Relaxed crystal structures

Sm4O4Se3 (Amm2), relaxed in r2SCAN:
{"group": "Amm2", "cell": {"a": 8.408, "b": 3.945, "c": 12.737}, "sites": [["Sm", "2a", 0, 0, 0], ["Sm", "2b", 0.5, 0, 0.0168], ["Sm", "4c", 0.2369, 0, 0.6807], ["O", "2a", 0, 0, 0.5871], ["O", "2b", 0.5, 0, 0.6145], ["O", "4c", 0.2442, 0, 0.0854], ["Se", "2a", 0, 0, 0.3108], ["Se", "4c", 0.3531, 0, 0.3539]]}

Sm2PdO4 (P21/c), relaxed in r2SCAN:
{"group": "P2_1/c", "cell": {"a": 6.583, "b": 5.606, "c": 5.641, "beta": 110.69}, "sites": [["Sm", "4e", 0.6881, -0.0106, 0.3283], ["Pd", "2a", 0, 0, 0], ["O", "4e", 0.5126, 0.2502, 0.4977], ["O", "4e", -0.0232, 0.6893, 0.1806]]}

Sm2PdO4 (P21/c), relaxed in r2SCANh:
{"group": "P2_1/c", "cell": {"a": 6.582, "b": 5.596, "c": 5.627, "beta": 111.03}, "sites": [["Sm", "4e", 0.6885, -0.0098, 0.33], ["Pd", "2a", 0, 0, 0], ["O", "4e", 0.5116, 0.2502, 0.4973], ["O", "4e", -0.0211, 0.6906, 0.1825]]}

SmHO (P4/nmm), relaxed in r2SCAN:
{"group": "P4/nmm", "origin": 2, "cell": {"a": 7.747, "c": 5.468}, "sites": [["Sm", "2a", 0.75, 0.25, 0], ["Sm", "2c", 0.25, 0.25, 0.0532], ["Sm", "4e", 0, 0, 0.5], ["O", "8i", 0.25, -0.0149, 0.2561], ["H", "8i", 0.25, 0.021, 0.7531]]}
